Relaxed structures from a DFT study of pyridine adsorbed on Si(100)-(2×1), with one F on each dimer atom

They can include metastable forms and reference structures, such as a clean host or a free molecule. Learned potentials proposed many of the starting structures, and made any amorphous part.

A slab (C5F8H21NSi56), relaxed in r2SCAN+rVV10 with the first 32 atoms held:
91
Lattice="10.8715 0 0 0 10.8715 0 0 0 31" pbc="T T F"
H 0.805 0.805 5.004
H 6.24 0.804 5
H 1.912 1.912 5.004
H 7.35 1.914 5
H 3.523 3.523 5.004
H 8.957 3.522 5
H 4.63 4.63 5.004
H 10.068 4.632 5
H 0.804 6.24 5
H 6.241 6.241 5.004
H 7.348 7.348 5.004
H 1.914 7.35 5
H 3.522 8.957 5
H 8.959 8.959 5.004
H 4.632 10.068 5
H 10.066 10.066 5.004
Si 0 0 5.927
Si 5.436 0 5.927
Si 2.718 2.718 5.927
Si 8.154 2.718 5.927
Si 0 5.436 5.927
Si 5.436 5.436 5.927
Si 2.718 8.154 5.927
Si 8.154 8.154 5.927
Si 4.077 1.359 7.286
Si 9.513 1.359 7.286
Si 1.359 4.077 7.286
Si 6.795 4.077 7.286
Si 4.077 6.795 7.286
Si 9.513 6.795 7.286
Si 1.359 9.513 7.286
Si 6.795 9.513 7.286
Si 8.132 0.021 8.639
Si 5.449 2.701 8.64
Si 10.861 2.736 8.641
Si 8.172 5.419 8.644
Si 2.699 5.455 8.645
Si 0.023 8.132 8.639
Si 5.415 8.175 8.643
Si 2.737 10.852 8.65
Si 1.37 1.372 9.946
Si 4.073 4.075 9.937
Si 6.783 6.79 9.933
Si 9.513 9.511 9.92
Si 6.786 1.36 10.058
Si 9.529 4.083 10.057
Si 1.369 6.806 10.07
Si 4.068 9.501 10.075
Si 8.146 8.159 11.245
Si 0.001 10.868 11.245
Si 2.713 2.743 11.294
Si 5.417 5.44 11.266
Si 5.418 0.005 11.45
Si 8.168 2.716 11.423
Si 0.014 5.446 11.457
Si 2.746 8.118 11.489
Si 9.552 1.295 12.699
Si 4.037 1.432 12.745
Si 6.786 4.145 12.683
Si 9.465 6.865 12.714
Si 6.819 9.448 12.707
Si 1.321 9.578 12.716
Si 1.4 4.05 12.77
Si 4.062 6.61 12.79
Si 2.198 0.536 13.926
Si 0.459 2.222 13.917
Si 5.043 3.215 13.917
Si 7.649 5.959 13.898
Si 5.896 7.624 13.868
Si 10.344 8.701 13.889
Si 8.616 10.38 13.895
Si 3.185 4.71 14.214
H 1.976 7.291 14.815
F 2.552 0.112 15.444
F 10.86 2.562 15.415
F 5.522 2.777 15.398
F 2.659 3.576 15.366
F 7.992 5.586 15.428
F 5.567 8.015 15.407
F 10.705 8.336 15.428
F 8.253 10.755 15.417
N 3.231 5.923 15.71
C 2.564 7.088 15.701
H 4.482 4.631 16.733
H 2.068 8.896 16.705
C 3.994 5.598 16.77
C 2.632 7.976 16.753
C 4.141 6.463 17.835
C 3.452 7.668 17.83
H 4.791 6.187 18.653
H 3.553 8.362 18.654

A slab (C5F8H21NSi56), relaxed in r2SCAN+rVV10 with the first 32 atoms held:
91
Lattice="10.8715 0 0 0 10.8715 0 0 0 31" pbc="T T F"
H 0.805 0.805 5.004
H 6.24 0.804 5
H 1.912 1.912 5.004
H 7.35 1.914 5
H 3.523 3.523 5.004
H 8.957 3.522 5
H 4.63 4.63 5.004
H 10.068 4.632 5
H 0.804 6.24 5
H 6.241 6.241 5.004
H 7.348 7.348 5.004
H 1.914 7.35 5
H 3.522 8.957 5
H 8.959 8.959 5.004
H 4.632 10.068 5
H 10.066 10.066 5.004
Si 0 0 5.927
Si 5.436 0 5.927
Si 2.718 2.718 5.927
Si 8.154 2.718 5.927
Si 0 5.436 5.927
Si 5.436 5.436 5.927
Si 2.718 8.154 5.927
Si 8.154 8.154 5.927
Si 4.077 1.359 7.286
Si 9.513 1.359 7.286
Si 1.359 4.077 7.286
Si 6.795 4.077 7.286
Si 4.077 6.795 7.286
Si 9.513 6.795 7.286
Si 1.359 9.513 7.286
Si 6.795 9.513 7.286
Si 8.137 0.018 8.645
Si 5.457 2.699 8.64
Si 10.848 2.738 8.643
Si 8.172 5.417 8.64
Si 2.698 5.456 8.643
Si 0.026 8.129 8.646
Si 5.416 8.176 8.644
Si 2.737 10.853 8.639
Si 1.355 1.355 9.925
Si 4.078 4.076 9.927
Si 6.795 6.795 9.929
Si 9.519 9.509 9.933
Si 6.797 1.363 10.066
Si 9.508 4.08 10.068
Si 1.363 6.791 10.078
Si 4.076 9.519 10.067
Si 2.723 2.704 11.243
Si 5.444 5.429 11.254
Si 8.165 8.143 11.261
Si 0.009 10.864 11.265
Si 5.433 0.014 11.457
Si 8.146 2.725 11.464
Si 0.008 5.415 11.464
Si 2.733 8.154 11.463
Si 9.565 1.304 12.722
Si 4.026 1.438 12.73
Si 1.44 4.002 12.712
Si 6.709 4.116 12.741
Si 4.158 6.739 12.716
Si 9.476 6.837 12.735
Si 6.867 9.479 12.709
Si 1.315 9.555 12.739
Si 2.222 0.506 13.917
Si 0.509 2.209 13.9
Si 4.809 3.325 13.913
Si 7.643 5.939 13.899
Si 5.959 7.675 13.888
Si 10.379 8.646 13.939
Si 8.674 10.364 13.921
Si 2.992 5.189 14.048
F 1.776 6.276 14.487
F 2.596 0.151 15.444
F 0.145 2.618 15.426
F 5.247 2.85 15.408
F 7.956 5.577 15.447
F 5.581 8.029 15.421
F 8.284 10.742 15.437
F 10.708 8.305 15.475
H 5.303 5.543 15.808
N 3.299 5.062 15.958
H 1.314 4.569 16.276
C 4.51 5.28 16.494
C 2.273 4.707 16.756
C 4.74 5.166 17.848
C 2.448 4.53 18.113
H 5.73 5.369 18.23
H 1.607 4.218 18.715
C 3.697 4.77 18.672
H 3.854 4.647 19.736

A slab (C5F8H21NSi56), relaxed in r2SCAN+rVV10 with the first 32 atoms held:
91
Lattice="10.8715 0 0 0 10.8715 0 0 0 31" pbc="T T F"
H 0.805 0.805 5.004
H 6.24 0.804 5
H 1.912 1.912 5.004
H 7.35 1.914 5
H 3.523 3.523 5.004
H 8.957 3.522 5
H 4.63 4.63 5.004
H 10.068 4.632 5
H 0.804 6.24 5
H 6.241 6.241 5.004
H 7.348 7.348 5.004
H 1.914 7.35 5
H 3.522 8.957 5
H 8.959 8.959 5.004
H 4.632 10.068 5
H 10.066 10.066 5.004
Si 0 0 5.927
Si 5.436 0 5.927
Si 2.718 2.718 5.927
Si 8.154 2.718 5.927
Si 0 5.436 5.927
Si 5.436 5.436 5.927
Si 2.718 8.154 5.927
Si 8.154 8.154 5.927
Si 4.077 1.359 7.286
Si 9.513 1.359 7.286
Si 1.359 4.077 7.286
Si 6.795 4.077 7.286
Si 4.077 6.795 7.286
Si 9.513 6.795 7.286
Si 1.359 9.513 7.286
Si 6.795 9.513 7.286
Si 8.136 0.018 8.642
Si 5.453 2.701 8.641
Si 10.855 2.742 8.64
Si 8.178 5.42 8.64
Si 2.696 5.457 8.648
Si 0.022 8.133 8.649
Si 5.412 8.171 8.64
Si 2.735 10.848 8.64
Si 1.359 1.359 9.925
Si 4.076 4.077 9.935
Si 6.795 6.795 9.924
Si 9.513 9.512 9.935
Si 6.795 1.359 10.059
Si 9.54 4.104 10.065
Si 1.359 6.795 10.085
Si 4.05 9.486 10.065
Si 0.006 0.003 11.258
Si 2.712 2.715 11.257
Si 5.438 5.442 11.257
Si 8.151 8.148 11.258
Si 8.175 2.74 11.416
Si 5.415 10.85 11.416
Si 0.016 5.452 11.504
Si 2.701 8.138 11.504
Si 9.569 1.34 12.691
Si 4.02 1.379 12.691
Si 6.775 4.134 12.691
Si 6.814 9.456 12.691
Si 1.446 4.024 12.759
Si 4.129 6.707 12.759
Si 9.46 6.883 12.76
Si 1.271 9.565 12.76
Si 2.214 0.502 13.926
Si 0.504 2.216 13.926
Si 5.008 3.146 13.859
Si 3.318 4.836 13.947
Si 7.651 5.941 13.926
Si 5.936 7.651 13.926
Si 8.581 10.444 13.86
Si 10.273 8.753 13.95
N 1.346 6.8 14.97
H 10.759 5.341 15.077
H 2.805 8.259 15.095
F 2.62 0.112 15.434
F 0.099 2.607 15.434
F 5.413 2.74 15.359
F 8.04 5.535 15.434
F 5.545 8.056 15.434
F 8.175 10.85 15.359
F 3.213 4.941 15.549
F 10.371 8.654 15.553
C 0.544 5.984 15.659
C 2.159 7.598 15.669
C 0.517 5.926 17.042
C 2.207 7.617 17.052
H 10.714 5.241 17.539
H 2.889 8.287 17.559
C 1.367 6.762 17.752
H 1.376 6.747 18.835

A slab (C5F8H21NSi56), relaxed in r2SCAN+rVV10 with the first 32 atoms held:
91
Lattice="10.8715 0 0 0 10.8715 0 0 0 31" pbc="T T F"
H 0.805 0.805 5.004
H 6.24 0.804 5
H 1.912 1.912 5.004
H 7.35 1.914 5
H 3.523 3.523 5.004
H 8.957 3.522 5
H 4.63 4.63 5.004
H 10.068 4.632 5
H 0.804 6.24 5
H 6.241 6.241 5.004
H 7.348 7.348 5.004
H 1.914 7.35 5
H 3.522 8.957 5
H 8.959 8.959 5.004
H 4.632 10.068 5
H 10.066 10.066 5.004
Si 0 0 5.927
Si 5.436 0 5.927
Si 2.718 2.718 5.927
Si 8.154 2.718 5.927
Si 0 5.436 5.927
Si 5.436 5.436 5.927
Si 2.718 8.154 5.927
Si 8.154 8.154 5.927
Si 4.077 1.359 7.286
Si 9.513 1.359 7.286
Si 1.359 4.077 7.286
Si 6.795 4.077 7.286
Si 4.077 6.795 7.286
Si 9.513 6.795 7.286
Si 1.359 9.513 7.286
Si 6.795 9.513 7.286
Si 8.137 0.018 8.646
Si 5.457 2.699 8.64
Si 10.847 2.739 8.643
Si 8.172 5.417 8.64
Si 2.698 5.457 8.643
Si 0.025 8.13 8.646
Si 5.416 8.176 8.644
Si 2.736 10.853 8.639
Si 1.354 1.355 9.924
Si 4.078 4.076 9.927
Si 6.795 6.795 9.929
Si 9.518 9.509 9.934
Si 6.797 1.363 10.067
Si 9.507 4.08 10.068
Si 1.362 6.792 10.078
Si 4.076 9.52 10.067
Si 2.723 2.704 11.242
Si 5.444 5.429 11.254
Si 8.164 8.143 11.262
Si 0.009 10.865 11.266
Si 5.432 0.015 11.459
Si 8.145 2.725 11.465
Si 0.006 5.415 11.463
Si 2.733 8.155 11.461
Si 9.564 1.304 12.723
Si 4.026 1.439 12.731
Si 1.438 4.001 12.708
Si 6.706 4.116 12.743
Si 4.158 6.741 12.713
Si 9.476 6.837 12.736
Si 6.865 9.479 12.71
Si 1.315 9.555 12.738
Si 2.223 0.505 13.917
Si 0.51 2.208 13.9
Si 4.803 3.329 13.917
Si 7.642 5.938 13.9
Si 5.958 7.673 13.89
Si 10.378 8.646 13.939
Si 8.673 10.363 13.922
Si 2.986 5.194 14.041
F 1.767 6.287 14.467
F 2.596 0.149 15.443
F 0.149 2.619 15.426
F 5.238 2.855 15.414
F 7.957 5.574 15.447
F 5.575 8.025 15.423
F 8.284 10.742 15.437
F 10.709 8.305 15.475
H 5.288 5.531 15.828
N 3.275 5.078 15.956
H 1.277 4.628 16.255
C 4.482 5.282 16.506
C 2.233 4.749 16.745
C 4.693 5.177 17.864
C 2.388 4.583 18.105
H 5.681 5.37 18.258
H 1.533 4.294 18.701
C 3.633 4.806 18.678
H 3.775 4.691 19.745

A slab (C5F8H21NSi56), relaxed in r2SCAN+rVV10 with the first 32 atoms held:
91
Lattice="10.8715 0 0 0 10.8715 0 0 0 31" pbc="T T F"
H 0.805 0.805 5.004
H 6.24 0.804 5
H 1.912 1.912 5.004
H 7.35 1.914 5
H 3.523 3.523 5.004
H 8.957 3.522 5
H 4.63 4.63 5.004
H 10.068 4.632 5
H 0.804 6.24 5
H 6.241 6.241 5.004
H 7.348 7.348 5.004
H 1.914 7.35 5
H 3.522 8.957 5
H 8.959 8.959 5.004
H 4.632 10.068 5
H 10.066 10.066 5.004
Si 0 0 5.927
Si 5.436 0 5.927
Si 2.718 2.718 5.927
Si 8.154 2.718 5.927
Si 0 5.436 5.927
Si 5.436 5.436 5.927
Si 2.718 8.154 5.927
Si 8.154 8.154 5.927
Si 4.077 1.359 7.286
Si 9.513 1.359 7.286
Si 1.359 4.077 7.286
Si 6.795 4.077 7.286
Si 4.077 6.795 7.286
Si 9.513 6.795 7.286
Si 1.359 9.513 7.286
Si 6.795 9.513 7.286
Si 2.728 0.004 8.635
Si 8.131 0.022 8.642
Si 5.458 2.697 8.643
Si 10.859 2.737 8.65
Si 8.172 5.417 8.649
Si 2.697 5.452 8.643
Si 0.017 8.132 8.642
Si 5.427 8.156 8.637
Si 4.074 4.067 9.932
Si 9.505 9.511 9.926
Si 1.371 1.381 9.963
Si 6.788 6.775 9.959
Si 4.082 9.525 10.007
Si 6.799 1.367 10.073
Si 9.52 4.08 10.07
Si 1.351 6.783 10.065
Si 10.852 0.014 11.248
Si 2.752 2.732 11.313
Si 5.401 5.414 11.286
Si 8.161 8.143 11.268
Si 2.715 8.198 11.379
Si 5.432 10.846 11.419
Si 8.159 2.735 11.469
Si 0.017 5.41 11.483
Si 4.032 1.347 12.721
Si 9.579 1.322 12.742
Si 4.109 6.821 12.651
Si 9.472 6.839 12.74
Si 6.869 9.486 12.715
Si 1.282 9.553 12.676
Si 1.455 4.026 12.791
Si 6.737 4.144 12.755
Si 2.201 0.438 13.912
Si 7.639 5.975 13.931
Si 5.925 7.694 13.883
Si 10.373 8.659 13.92
Si 8.678 10.374 13.929
Si 0.526 2.199 13.966
Si 5.428 2.682 14.059
Si 2.829 5.472 14.07
F 6.433 1.633 14.75
F 1.793 6.437 14.841
H 5.077 5.4 15.04
N 4.506 3.426 15.328
C 4.178 4.856 15.357
F 5.498 8.041 15.398
F 2.552 10.769 15.389
F 0.103 2.55 15.472
F 7.966 5.609 15.46
F 10.722 8.357 15.453
F 8.357 10.667 15.47
H 3.868 1.54 15.994
C 3.748 2.604 16.152
C 3.771 5.32 16.717
H 3.945 6.358 16.966
C 3.007 3.08 17.174
C 3.14 4.47 17.539
H 2.449 2.389 17.788
H 2.789 4.8 18.509
